Relaxed structures from a DFT study of the reaction Si-N + HF → Si-F + H-N of one molecule with one Si-N bond in amorphous Si2N2O

They can include metastable forms, forms that only their symmetry keeps from distorting, and reference structures, such as a clean host or a free molecule. Many lattices were held, and may come from another functional. Learned potentials proposed many of the starting structures, and made any amorphous part.

A cell of the film after the reaction (1 F, 1 H, 44 N, 22 O and 44 Si atoms), relaxed in r2SCAN+rVV10:
112
Lattice="10.8818 0.0427 0.0285 0.0427 10.5321 -0.1121 0.0285 -0.1121 10.9284" pbc="T T T"
Si 2.918 0.117 0.055
N 9.22 5.325 0.293
Si 0.547 2.179 0.382
Si 7.187 0.093 0.627
Si 8.869 3.614 0.573
Si 2.271 5.012 0.635
Si 5.198 6.082 0.756
F 10.413 0.976 1.12
N 6.855 6.476 1.307
N 4.695 7.658 1.337
N 3.899 5.061 1.369
O 6.728 9.437 1.45
O 7.306 1.397 1.548
N 9.374 7.924 1.515
N 3.527 10.511 1.523
Si 8.551 6.332 1.555
N 1.875 7.946 1.603
Si 3.425 8.725 1.772
O 1.298 5.389 1.905
Si 6.26 7.967 1.935
N 0.924 2.624 2.003
H 1.73 3.196 2.228
N 8.982 3.079 2.301
Si 1.455 6.768 2.748
Si 7.762 2.001 2.965
O 0.173 9.663 3.021
Si 10.522 2.914 3.095
Si 3.796 5.234 3.115
O 8.788 5.787 3.117
Si 10.07 8.427 3.061
Si 3.412 0.233 3.36
N 3.682 9.098 3.468
N 6.611 7.983 3.592
N 5.36 5.392 3.749
N 2.846 6.557 3.696
N 0.058 7.05 3.697
N 2.93 3.961 3.834
N 7.272 0.495 3.947
O 1.973 0.747 3.867
O 10.35 1.588 4.083
N 6.75 2.875 4.066
N 10.885 4.263 4.141
Si 0.475 0.272 4.235
O 8.977 8.871 4.167
Si 7.447 9.358 4.223
N 4.391 1.325 4.314
Si 9.974 5.734 4.271
Si 3.445 7.865 4.583
Si 6.076 1.432 4.741
Si 6.064 6.716 4.666
Si 6.075 4.255 4.819
Si 3.563 2.769 4.896
Si 1.522 4.243 4.929
N 4.812 7.412 5.54
N 6.932 5.529 5.612
N 2.074 2.843 5.742
O 6.861 9.29 5.718
N 0.506 10.278 5.787
N 4.886 3.455 5.871
O 1.303 5.471 6.029
N 9.555 5.855 6.032
N 2.666 8.399 5.984
O 9.2 1.197 6.459
O 8.06 3.481 6.526
N 6.356 1.3 6.612
Si 8.148 5.119 6.74
Si 1.307 9.024 6.693
Si 4.112 8.154 6.878
Si 0.099 6.138 6.953
Si 6.384 10.07 7.019
Si 10.634 0.8 7.117
Si 7.991 2.012 7.126
O 0.349 7.75 7.094
Si 5.071 2.524 7.303
Si 2.096 2.671 7.402
N 4.754 9.698 7.356
N 3.56 1.727 7.595
O 0.646 1.99 7.696
O 6.563 7.167 7.901
O 2.203 4.108 8.146
N 7.606 9.641 8.131
N 1.991 9.836 8.104
O 3.968 7.254 8.242
Si 3.502 0.126 8.265
N 8.02 5.1 8.523
N 10.322 10.482 8.453
N 10.776 5.505 8.618
N 5.856 3.118 8.692
N 8.106 1.658 8.772
Si 7.419 8.163 8.935
Si 5.347 7.044 9.046
Si 8.688 0.08 9.097
Si 1.332 4.794 9.364
Si 0.802 10.074 9.386
Si 6.664 4.492 9.461
Si 9.279 5.788 9.528
N 8.799 7.464 9.683
O 3.966 0.394 9.797
Si 6.804 2.117 9.776
O 6.053 8.272 9.907
N 5.466 5.631 9.978
N 2.03 6.126 10.313
N 0.334 8.638 10.289
O 6.303 0.715 10.407
N 1.471 0.75 10.511
O 10.029 2.711 10.645
O 2.912 8.86 10.556
N 8.645 9.973 10.594
N 7.295 3.447 10.744
N 1.536 3.654 10.659
Si 1.701 7.74 10.828
Si 9.582 8.519 10.848

A cell of the film with the gas or its products, at a minimum along the reaction's path (1 F, 1 H, 44 N, 22 O and 44 Si atoms), relaxed in r2SCAN+rVV10:
112
Lattice="11.2643 -0.0167 0.0338 -0.0167 10.9049 0.0564 0.0338 0.0564 10.6655" pbc="T T T"
N 0.901 2.798 0.235
Si 6.043 7.494 0.178
N 2.36 8.067 0.3
Si 0.921 8.999 0.338
Si 8.771 5.991 0.458
Si 0.381 1.141 0.563
O 1.648 5.407 0.557
N 7.071 6.288 0.848
N 3.445 3.338 0.981
N 6.491 10.755 0.962
Si 1.818 3.898 1.146
Si 4.957 9.897 1.084
N 1.248 10.571 1.064
Si 6.521 4.733 1.204
Si 1.852 6.827 1.349
O 5.312 8.316 1.399
O 5.678 2.321 1.621
N 0.334 7.736 1.605
O 10.608 1.126 1.837
N 9.627 5.72 1.919
O 7.665 3.984 2.017
Si 6.679 1.09 2.073
O 5.13 4.868 2.141
N 3.968 10.737 2.148
O 8.205 1.603 2.192
Si 4.47 3.145 2.284
Si 2.295 10.473 2.483
O 1.376 4.001 2.735
N 2.883 6.463 2.72
Si 9.413 0.745 2.837
Si 10.473 6.999 2.75
O 8.729 10.169 2.901
Si 8.801 4.614 2.965
O 2.311 9.002 3.199
Si 4.431 5.982 3.294
O 9.154 7.744 3.384
N 6.02 0.766 3.54
N 10.043 3.655 3.53
O 2.369 0.7 3.591
Si 4.145 0.734 3.656
N 4.121 2.56 3.784
F 0.173 9.982 3.782
Si 0.291 4.452 3.879
Si 3.012 7.77 3.901
N 4.733 7.506 4
Si 8.416 9.028 4.023
N 0.064 6.218 4.124
O 7.865 5.157 4.184
H 11.138 10.742 4.307
N 9.909 1.019 4.508
N 4.939 5.006 4.568
N 6.784 9.182 4.645
Si 10.159 2.668 4.918
Si 6.239 10.814 4.989
Si 4.694 3.419 5.128
Si 6.568 5.094 5.161
N 4.482 10.853 5.229
Si 5.756 7.983 5.311
N 0.375 3.482 5.361
N 2.368 7.347 5.433
N 9.232 9.443 5.407
Si 0.734 6.876 5.665
N 6.323 3.435 5.77
Si 9.125 0.162 5.897
N 6.733 6.658 5.937
N 7.423 0.701 6.045
N 9.048 2.831 6.153
O 3.631 3.246 6.322
Si 7.427 2.383 6.544
N 4.609 8.533 6.531
Si 3.765 10.12 6.568
O 0.881 5.626 6.711
N 0.118 8.144 6.711
Si 9.838 8.856 6.842
O 2.121 10.026 6.802
Si 3.388 7.332 6.854
Si 0.625 4.051 6.966
O 8.893 5.371 7.086
N 3.886 5.789 7.322
Si 7.739 6.527 7.34
N 10.039 10.571 7.371
Si 9.169 3.81 7.542
O 4.254 0.204 7.698
Si 3.301 4.121 7.651
N 8.653 7.967 7.791
Si 1.283 8.952 7.797
N 1.791 3.43 8.077
N 7.74 3.075 8.191
N 10.687 3.657 8.202
N 2.632 8.009 8.274
N 6.693 5.723 8.484
Si 4.959 5.745 8.696
O 6.549 0.219 8.964
N 4.303 4.153 8.982
Si 10.439 10.668 9.032
Si 4.91 0.229 9.139
Si 0.531 2.81 9.191
Si 7.271 4.285 9.289
N 0.404 9.413 9.286
Si 8.651 8.407 9.464
N 11.145 1.185 9.588
Si 3.544 8.257 9.733
O 4.504 1.616 9.86
N 4.738 6.996 9.861
N 9.045 10.078 9.878
N 7.075 8.621 10.025
O 8.667 4.758 10.091
N 4.333 9.801 10.112
Si 7.34 10.322 10.197
Si 4.601 3.158 10.286
O 9.455 7.291 10.33
N 6.162 3.906 10.509

A cell of the film with the gas or its products, at a minimum along the reaction's path (1 F, 1 H, 44 N, 22 O and 44 Si atoms), relaxed in r2SCAN+rVV10:
112
Lattice="11.2643 -0.0167 0.0338 -0.0167 10.9049 0.0564 0.0338 0.0564 10.6655" pbc="T T T"
N 0.921 2.802 0.24
Si 6.058 7.501 0.187
N 2.378 8.074 0.304
Si 0.934 8.997 0.345
Si 8.788 5.998 0.465
Si 0.399 1.147 0.566
O 1.679 5.407 0.557
N 7.085 6.296 0.853
N 3.465 3.336 0.993
N 6.519 10.764 0.966
Si 4.985 9.911 1.081
N 1.265 10.574 1.067
Si 1.838 3.901 1.156
Si 6.537 4.74 1.212
Si 1.865 6.83 1.348
O 5.33 8.331 1.407
O 5.712 2.33 1.64
N 0.341 7.73 1.583
O 10.639 1.117 1.848
N 9.647 5.737 1.924
O 7.689 3.99 2.015
Si 6.711 1.095 2.083
N 4.006 10.775 2.132
O 8.24 1.593 2.192
O 5.147 4.872 2.153
Si 4.494 3.145 2.293
Si 2.342 10.492 2.456
O 1.393 4.013 2.742
N 2.896 6.473 2.725
Si 10.484 7.028 2.766
Si 9.451 0.745 2.86
O 8.772 10.158 2.912
Si 8.821 4.627 2.966
O 2.365 9.022 3.16
Si 4.442 5.987 3.305
O 9.108 7.717 3.386
N 6.05 0.756 3.548
N 10.059 3.667 3.533
O 2.384 0.69 3.588
Si 4.167 0.737 3.662
N 4.142 2.556 3.792
Si 0.303 4.464 3.885
Si 3.027 7.789 3.896
N 4.75 7.513 4.008
Si 8.404 9.02 4.019
F 0.102 9.198 3.98
N 0.073 6.228 4.128
O 7.876 5.157 4.187
N 9.892 1.045 4.509
N 4.95 5.006 4.577
H 10.622 9.423 4.645
N 6.816 9.185 4.697
Si 10.17 2.675 4.918
Si 6.26 10.825 5.01
Si 4.709 3.418 5.137
Si 6.581 5.091 5.163
N 4.5 10.854 5.234
Si 5.765 7.981 5.328
N 0.384 3.497 5.366
N 2.378 7.378 5.432
N 9.325 9.45 5.37
Si 0.746 6.897 5.659
N 6.34 3.433 5.776
Si 9.167 0.198 5.886
N 6.742 6.654 5.942
N 7.448 0.697 6.064
N 9.07 2.837 6.169
O 3.649 3.247 6.332
N 4.622 8.537 6.544
Si 7.449 2.385 6.555
Si 3.777 10.126 6.576
O 0.908 5.643 6.704
N 0.122 8.144 6.738
O 2.135 10.03 6.818
Si 3.396 7.339 6.857
Si 9.845 8.857 6.873
Si 0.639 4.069 6.968
O 8.907 5.382 7.098
N 3.899 5.797 7.324
Si 7.744 6.526 7.345
N 10.041 10.572 7.374
Si 9.186 3.82 7.555
O 4.271 0.215 7.7
Si 3.314 4.129 7.656
N 8.64 7.985 7.784
Si 1.296 8.955 7.81
N 1.804 3.442 8.08
N 7.755 3.083 8.201
N 10.704 3.68 8.214
N 2.644 8.011 8.283
N 6.704 5.728 8.492
Si 4.969 5.754 8.702
O 6.566 0.227 8.966
N 4.312 4.163 8.99
Si 10.454 10.676 9.038
Si 4.928 0.239 9.14
Si 0.547 2.823 9.195
Si 7.284 4.29 9.3
N 0.416 9.421 9.294
Si 8.656 8.414 9.467
N 11.159 1.195 9.59
Si 3.56 8.265 9.739
O 4.524 1.625 9.864
N 4.754 7.004 9.868
N 9.06 10.083 9.879
N 7.086 8.631 10.032
O 8.679 4.763 10.099
N 4.352 9.81 10.114
Si 7.359 10.333 10.2
Si 4.613 3.167 10.292
O 9.464 7.29 10.315
N 6.173 3.914 10.518

A cell of the film after the reaction (1 F, 1 H, 44 N, 22 O and 44 Si atoms), relaxed in r2SCAN+rVV10:
112
Lattice="11.2643 -0.0167 0.0338 -0.0167 10.9049 0.0564 0.0338 0.0564 10.6655" pbc="T T T"
N 0.965 2.802 0.185
Si 6.062 7.492 0.192
N 2.373 8.087 0.321
Si 0.922 9.006 0.343
Si 8.783 5.979 0.438
Si 0.403 1.158 0.51
O 1.713 5.403 0.539
N 7.086 6.268 0.833
N 3.498 3.311 1.001
N 1.265 10.591 1.035
N 6.515 10.793 0.984
Si 1.868 3.888 1.126
Si 4.992 9.903 1.115
Si 6.541 4.71 1.198
Si 1.854 6.827 1.337
O 5.354 8.318 1.423
O 10.493 1.24 1.633
N 0.331 7.725 1.584
O 5.797 2.336 1.712
O 7.73 3.951 1.942
N 9.641 5.721 1.902
O 5.16 4.874 2.15
Si 6.791 1.068 2.175
N 3.953 10.677 2.185
Si 4.531 3.118 2.302
O 8.309 1.532 2.47
Si 2.272 10.465 2.479
O 1.398 4.008 2.708
N 2.875 6.495 2.717
Si 10.469 7.003 2.742
Si 9.597 0.465 2.779
Si 8.816 4.597 2.93
O 8.452 10.141 2.937
F 10.806 10.208 3.061
Si 4.421 5.997 3.293
O 2.158 9.03 3.293
O 9.15 7.724 3.405
N 10.07 3.669 3.516
O 2.33 0.694 3.587
N 5.975 0.705 3.558
Si 4.132 0.705 3.673
N 4.106 2.538 3.788
Si 0.319 4.467 3.852
Si 2.975 7.794 3.911
N 4.702 7.521 4.02
O 7.839 5.128 4.129
N 0.077 6.225 4.114
Si 8.366 8.982 4.054
H 11.012 0.558 4.621
N 10.074 0.991 4.579
N 4.92 5.001 4.561
N 6.771 9.143 4.752
Si 10.176 2.719 4.909
Si 6.221 10.779 5.011
Si 4.685 3.409 5.119
Si 6.561 5.077 5.134
N 0.404 3.492 5.339
N 4.457 10.832 5.259
N 2.362 7.341 5.449
Si 5.722 7.954 5.353
N 9.265 9.433 5.387
N 6.319 3.423 5.744
Si 0.731 6.874 5.665
Si 9.123 0.123 5.935
N 6.722 6.624 5.931
N 7.455 0.705 6.014
N 9.039 2.858 6.107
O 3.647 3.233 6.331
Si 7.433 2.389 6.517
N 4.594 8.513 6.575
Si 3.755 10.103 6.603
O 0.871 5.63 6.713
N 0.117 8.134 6.719
Si 9.836 8.833 6.842
O 2.11 10.016 6.831
Si 0.637 4.054 6.949
Si 3.371 7.319 6.877
O 8.898 5.377 7.078
N 3.888 5.783 7.331
Si 7.73 6.515 7.338
N 10.033 10.543 7.385
Si 9.175 3.813 7.519
O 4.253 0.186 7.728
Si 3.314 4.118 7.651
N 8.636 7.966 7.785
Si 1.278 8.934 7.82
N 1.801 3.436 8.052
N 7.748 3.071 8.163
N 10.694 3.639 8.166
N 2.624 7.994 8.303
N 6.691 5.711 8.485
Si 4.959 5.744 8.71
O 6.568 0.21 8.97
N 4.297 4.153 8.995
Si 10.451 10.663 9.039
Si 4.932 0.218 9.159
Si 0.558 2.808 9.156
Si 7.28 4.271 9.279
N 0.398 9.398 9.296
N 11.198 1.182 9.528
Si 8.654 8.41 9.464
Si 3.558 8.262 9.754
O 4.525 1.608 9.874
N 4.749 6.997 9.877
N 9.059 10.081 9.893
N 7.088 8.627 10.043
O 8.684 4.752 10.058
N 4.364 9.796 10.14
Si 7.355 10.332 10.224
Si 4.615 3.15 10.284
O 9.463 7.282 10.31
N 6.178 3.88 10.502

A cell of the film with the gas or its products, at a minimum along the reaction's path (1 F, 1 H, 44 N, 22 O and 44 Si atoms), relaxed in r2SCAN+rVV10:
112
Lattice="11.0211 -0.1372 0.0608 -0.1372 10.9211 0.0347 0.0607 0.0347 10.7902" pbc="T T T"
N 10.36 7.41 0.219
Si 1.769 1.796 0.273
N 6.625 2.142 0.417
Si 2.35 8.086 0.411
Si 9.264 6.169 0.726
O 5.873 7.019 0.808
N 3.051 0.783 0.878
Si 5.656 3.548 0.879
N 9.772 4.461 0.914
N 3.123 6.608 0.938
Si 6.314 0.582 1.134
O 9.871 9.895 1.196
O 1.237 2.916 1.298
Si 10.683 8.517 1.454
N 1.388 8.832 1.558
Si 0.055 3.897 1.784
O 7.618 0.107 1.985
N 4.547 2.816 2.025
N 6.078 4.77 2.148
N 8.306 6.787 2.107
O 5.171 0.215 2.227
O 0.956 5.2 2.193
Si 6.6 6.431 2.153
Si 3.922 1.261 2.29
Si 2.423 5.889 2.39
O 0.767 0.727 2.809
N 10.564 7.916 3.019
N 10.27 2.86 3.114
Si 4.824 4.085 3.13
O 3.485 4.956 3.153
Si 1.235 8.42 3.231
O 6.059 7.198 3.516
Si 7.624 0.091 3.632
Si 9.282 7.026 3.639
N 2.061 6.998 3.675
Si 10.614 1.294 3.829
N 3.453 0.921 3.924
O 9.443 5.433 3.947
O 7.743 3.33 3.956
Si 1.8 0.476 4.094
Si 9.257 3.834 4.076
N 9.27 0.216 4.211
N 1.535 9.678 4.318
N 6.376 1.074 4.358
N 7.298 9.458 4.429
O 5.252 3.596 4.615
Si 6.034 8.334 4.701
Si 4.878 0.272 4.849
Si 6.599 2.7 4.902
N 4.669 9.424 4.907
N 0.755 1.46 5.091
N 9.196 7.899 5.245
Si 1.869 6.465 5.323
Si 8.784 9.625 5.255
O 9.729 3.547 5.584
O 2.643 5.096 5.714
N 0.22 6.307 5.905
Si 1.647 9.312 5.962
N 5.554 7.422 6.203
N 2.524 7.833 6.161
Si 4.15 8.391 6.216
N 4.937 0.707 6.545
Si 10.393 4.709 6.542
Si 10.373 7.566 6.505
O 2.37 10.645 6.536
N 6.96 2.785 6.572
Si 0.866 2.141 6.661
N 0.163 9.227 6.694
O 8.872 10.117 6.825
N 0.65 3.869 7.007
Si 2.346 4.148 7.03
N 2.544 2.406 7.129
N 8.851 5.142 7.316
Si 5.917 1.75 7.49
Si 3.677 10.755 7.518
Si 7.512 4.062 7.624
N 10.865 1.056 7.749
N 4.098 9.156 7.749
Si 10.283 10.275 7.676
Si 5.923 6.791 7.807
N 6.129 5.095 7.863
O 3.332 4.791 8.162
N 10.109 7.241 8.182
O 7.382 7.418 8.194
O 6.848 0.947 8.549
N 4.891 2.72 8.476
Si 8.663 6.448 8.477
Si 3.295 2.134 8.642
Si 4.834 4.387 8.747
N 3.492 0.474 8.993
Si 3.492 8.266 9.042
N 7.972 3.331 9.146
N 4.651 6.975 9.116
Si 10.532 1.749 9.306
N 10.373 9.636 9.292
O 10.506 3.342 9.445
Si -0.033 8.144 9.38
N 1.735 7.875 9.52
H 1.482 6.269 9.571
Si 7.599 1.787 9.731
F 1.077 5.388 9.68
O 2.491 2.762 9.886
N 9.094 0.995 10.024
N 8.598 5.757 10.019
Si 9.224 4.146 10.087
N 0.5 1.06 10.397
N 5.036 4.642 10.459
N 3.624 9.102 10.547
Si 10.084 10.728 10.604
Si 3.891 10.762 10.553
O 5.55 10.786 10.691
Si 4.71 6.321 10.788

A cell of the film after the reaction (1 F, 1 H, 44 N, 22 O and 44 Si atoms), relaxed in r2SCAN+rVV10:
112
Lattice="11.0211 -0.1372 0.0608 -0.1372 10.9211 0.0347 0.0607 0.0347 10.7902" pbc="T T T"
Si 1.771 1.799 0.284
N 10.323 7.394 0.259
N 6.663 2.129 0.426
Si 2.419 8.056 0.455
Si 9.23 6.156 0.734
O 5.891 7.018 0.81
N 3.058 0.795 0.892
Si 5.689 3.532 0.893
N 9.766 4.459 0.902
N 3.163 6.578 0.97
Si 6.333 0.574 1.144
O 9.909 9.904 1.197
O 1.23 2.922 1.299
Si 10.689 8.512 1.451
N 1.404 8.791 1.549
Si 0.041 3.896 1.787
O 7.626 0.087 2
N 4.576 2.806 2.034
N 8.295 6.78 2.123
O 5.178 0.203 2.228
N 6.072 4.777 2.158
O 0.955 5.202 2.174
Si 6.598 6.436 2.169
Si 3.939 1.259 2.302
Si 2.422 5.868 2.421
O 0.767 0.729 2.809
N 10.572 7.924 3.022
N 10.269 2.863 3.124
Si 4.829 4.077 3.141
O 3.467 4.916 3.179
Si 1.24 8.407 3.232
O 6.044 7.216 3.512
Si 7.625 0.092 3.647
Si 9.284 7.031 3.63
N 2.05 6.978 3.699
Si 10.615 1.292 3.836
N 3.461 0.93 3.931
O 9.476 5.438 3.937
O 7.747 3.35 3.973
Si 1.807 0.478 4.087
Si 9.266 3.844 4.091
N 9.267 0.222 4.23
N 1.58 9.676 4.294
N 6.374 1.084 4.356
N 7.282 9.477 4.464
O 5.258 3.602 4.629
Si 6.027 8.338 4.708
Si 4.882 0.276 4.857
Si 6.605 2.703 4.911
N 4.663 9.427 4.916
N 0.763 1.456 5.092
N 9.156 7.896 5.207
Si 8.779 9.633 5.28
Si 1.851 6.465 5.358
O 9.732 3.559 5.599
O 2.635 5.102 5.754
Si 1.653 9.31 5.941
N 0.203 6.318 5.953
N 5.52 7.387 6.184
N 2.523 7.836 6.175
Si 4.144 8.387 6.215
Si 10.315 7.59 6.469
O 2.379 10.627 6.547
N 4.939 0.706 6.551
N 6.965 2.767 6.58
Si 10.384 4.714 6.577
N 0.156 9.224 6.616
Si 0.861 2.12 6.671
O 8.888 10.102 6.855
N 0.639 3.853 7.028
N 2.542 2.399 7.137
Si 2.331 4.137 7.053
N 8.829 5.135 7.33
Si 5.923 1.738 7.5
Si 3.683 10.752 7.524
Si 7.513 4.037 7.635
Si 10.321 10.202 7.712
N 10.885 1.016 7.759
Si 5.88 6.748 7.783
N 4.141 9.159 7.753
N 6.106 5.058 7.855
N 9.873 7.437 8.086
O 3.298 4.779 8.219
O 7.288 7.412 8.201
N 4.885 2.701 8.482
Si 8.581 6.463 8.458
O 6.852 0.937 8.562
Si 3.288 2.124 8.648
Si 4.826 4.358 8.761
N 3.49 0.466 9.001
N 8.008 3.304 9.144
N 4.669 6.952 9.138
Si 3.611 8.29 9.072
F 0.254 6.057 9.223
Si 10.548 1.725 9.308
N 10.546 9.534 9.312
H 1.87 6.716 9.37
Si 10.949 7.706 9.416
O 10.547 3.325 9.474
N 1.879 7.739 9.512
Si 7.645 1.754 9.733
O 2.505 2.769 9.9
N 9.128 0.924 9.994
N 8.566 5.762 10.012
Si 9.254 4.164 10.06
N 0.528 1.051 10.394
N 5.059 4.617 10.468
N 3.618 9.132 10.561
Si 10.161 10.658 10.564
Si 3.899 10.791 10.569
O 5.556 10.791 10.696
Si 4.745 6.286 10.805

A cell of the film after the reaction (1 F, 1 H, 44 N, 22 O and 44 Si atoms), relaxed in r2SCAN+rVV10:
112
Lattice="11.2643 -0.0167 0.0338 -0.0167 10.9049 0.0564 0.0338 0.0564 10.6655" pbc="T T T"
N 0.896 2.703 0.237
Si 6.045 7.446 0.193
N 2.427 8.029 0.284
Si 0.938 8.89 0.315
O 1.746 5.305 0.518
Si 8.769 5.985 0.541
Si 0.349 1.049 0.564
N 7.058 6.236 0.851
N 3.465 3.255 0.965
N 6.457 10.718 0.988
Si 1.843 3.794 1.123
Si 4.936 9.839 1.081
N 1.211 10.466 1.07
Si 6.531 4.688 1.24
Si 1.943 6.739 1.278
O 5.293 8.261 1.409
N 0.432 7.575 1.511
O 5.683 2.303 1.652
O 10.584 1.024 1.846
N 9.582 5.778 2.043
Si 6.654 1.053 2.106
O 7.646 3.991 2.138
O 5.104 4.851 2.127
O 8.186 1.532 2.215
N 3.947 10.612 2.198
Si 4.465 3.135 2.288
Si 2.266 10.402 2.475
O 1.413 3.884 2.708
N 2.915 6.461 2.704
Si 10.695 6.905 2.772
Si 9.386 0.642 2.856
O 8.704 10.065 2.859
Si 8.825 4.599 3.06
F 7.65 7.669 3.193
Si 4.458 5.996 3.296
O 2.128 8.995 3.332
O 2.304 0.701 3.512
N 10.06 3.566 3.525
N 5.95 0.763 3.566
O 10 8.051 3.62
Si 4.066 0.737 3.662
H 6.103 9.248 3.734
N 4.082 2.572 3.788
Si 0.345 4.287 3.882
Si 2.955 7.746 3.919
Si 8.569 8.807 3.893
N 4.695 7.519 4.045
N 0.205 6.029 4.11
O 7.955 5.117 4.335
N 9.79 0.923 4.521
N 4.992 5.008 4.553
N 6.582 9.281 4.647
Si 10.127 2.556 4.917
Si 6.15 0.023 5.03
Si 4.693 3.427 5.127
N 4.386 0.026 5.221
Si 6.59 5.09 5.212
N 0.385 3.322 5.362
Si 5.696 7.961 5.397
N 2.359 7.274 5.453
N 8.959 9.302 5.467
Si 0.737 6.753 5.66
N 6.302 3.435 5.826
Si 9.032 0.05 5.877
N 6.724 6.669 5.994
N 7.355 0.7 6.115
N 9.027 2.818 6.147
O 3.603 3.263 6.297
Si 7.421 2.384 6.59
N 4.55 8.529 6.578
Si 3.695 10.117 6.595
O 0.902 5.508 6.71
N 0.08 8.049 6.668
Si 9.791 8.765 6.825
O 2.063 9.979 6.833
Si 3.363 7.281 6.873
Si 0.652 3.925 6.952
O 8.912 5.345 7.117
N 3.906 5.752 7.338
N 9.995 10.474 7.341
Si 7.752 6.491 7.392
Si 9.194 3.775 7.541
O 4.225 0.177 7.726
Si 3.309 4.08 7.67
Si 1.235 8.862 7.786
N 8.667 7.901 7.859
N 1.817 3.339 8.092
N 7.776 3.054 8.23
N 10.708 3.57 8.193
N 2.593 7.937 8.28
N 6.72 5.671 8.518
Si 4.986 5.694 8.702
O 6.561 0.168 8.976
N 4.339 4.098 8.983
Si 10.419 10.594 9.007
Si 4.926 0.188 9.144
Si 0.542 2.721 9.189
Si 7.323 4.255 9.342
N 0.373 9.32 9.275
Si 8.66 8.368 9.515
N 11.147 1.099 9.574
Si 3.568 8.218 9.698
N 4.758 6.96 9.844
O 4.539 1.566 9.879
N 9.041 10.046 9.899
N 7.08 8.584 10.067
N 4.344 9.759 10.103
O 8.702 4.735 10.175
Si 7.339 10.284 10.229
Si 4.64 3.107 10.292
O 9.463 7.277 10.411
N 6.199 3.851 10.54

A cell of the film with the gas or its products, at a minimum along the reaction's path (1 F, 1 H, 44 N, 22 O and 44 Si atoms), relaxed in r2SCAN+rVV10:
112
Lattice="11.0211 -0.1372 0.0608 -0.1372 10.9211 0.0347 0.0607 0.0347 10.7902" pbc="T T T"
N 10.411 7.393 0.244
Si 1.777 1.763 0.314
N 6.657 2.157 0.447
Si 2.376 8.095 0.422
Si 9.299 6.173 0.751
O 5.913 7.018 0.825
N 3.084 0.792 0.901
Si 5.683 3.56 0.907
N 9.801 4.463 0.946
N 3.161 6.628 0.98
Si 6.346 0.597 1.165
O 9.892 9.879 1.217
O 1.257 2.918 1.306
Si 10.722 8.509 1.475
N 1.422 8.842 1.584
Si 0.085 3.904 1.819
O 7.648 0.122 2.016
N 4.573 2.826 2.052
N 8.339 6.79 2.132
N 6.112 4.775 2.175
Si 6.633 6.439 2.176
O 5.201 0.226 2.254
Si 3.953 1.271 2.32
O 0.995 5.188 2.255
Si 2.458 5.901 2.418
O 0.803 0.737 2.834
N 10.6 7.915 3.045
N 10.298 2.858 3.14
Si 4.857 4.095 3.158
O 3.522 4.969 3.183
Si 1.271 8.43 3.255
O 6.089 7.203 3.54
Si 7.654 0.094 3.662
N 2.098 7.01 3.703
Si 9.316 7.027 3.664
Si 10.643 1.294 3.855
N 3.483 0.929 3.953
O 7.775 3.327 3.989
O 9.468 5.432 3.974
Si 1.832 0.481 4.124
Si 9.288 3.834 4.104
N 9.301 0.217 4.239
N 1.566 9.685 4.348
N 6.406 1.075 4.392
N 7.329 9.459 4.453
O 5.283 3.6 4.643
Si 6.062 8.336 4.728
Si 4.906 0.276 4.883
Si 6.627 2.701 4.933
N 4.7 9.431 4.939
N 0.783 1.466 5.118
Si 1.904 6.474 5.345
N 9.226 7.895 5.271
Si 8.816 9.621 5.279
O 9.771 3.545 5.61
O 2.682 5.101 5.729
N 0.255 6.305 5.918
Si 1.675 9.314 5.992
N 5.586 7.428 6.233
N 2.556 7.838 6.191
Si 4.183 8.399 6.252
Si 10.406 7.56 6.529
N 4.956 0.716 6.578
N 6.983 2.79 6.603
Si 10.424 4.714 6.565
O 2.391 10.649 6.573
Si 0.887 2.14 6.69
N 0.186 9.226 6.715
O 8.894 10.116 6.848
N 0.683 3.876 7.046
Si 2.381 4.147 7.032
N 2.57 2.405 7.149
N 8.88 5.142 7.337
Si 5.939 1.757 7.521
Si 3.699 10.758 7.553
Si 7.542 4.066 7.651
Si 10.302 10.264 7.705
N 10.888 1.053 7.778
Si 5.953 6.8 7.841
N 4.132 9.165 7.783
N 6.158 5.1 7.892
O 3.345 4.774 8.194
N 10.16 7.217 8.208
O 7.418 7.417 8.224
N 4.913 2.729 8.513
Si 8.701 6.448 8.503
O 6.871 0.953 8.578
Si 3.321 2.139 8.661
Si 4.862 4.402 8.777
N 3.511 0.485 9.03
N 4.671 6.974 9.135
Si 3.5 8.273 9.072
N 8.007 3.329 9.171
Si 10.548 1.739 9.335
N 10.38 9.613 9.311
Si 0.036 8.121 9.402
O 10.543 3.339 9.484
N 1.774 7.981 9.539
Si 7.623 1.789 9.759
O 2.471 2.776 9.902
H 1.802 4.326 9.975
N 8.631 5.755 10.046
N 9.115 0.99 10.055
Si 9.25 4.143 10.123
F 1.387 5.176 10.106
N 0.52 1.038 10.419
N 5.046 4.65 10.49
N 3.696 9.092 10.593
Si 10.097 10.702 10.619
Si 3.928 10.753 10.583
O 5.586 10.809 10.716
Si 4.729 6.339 10.816
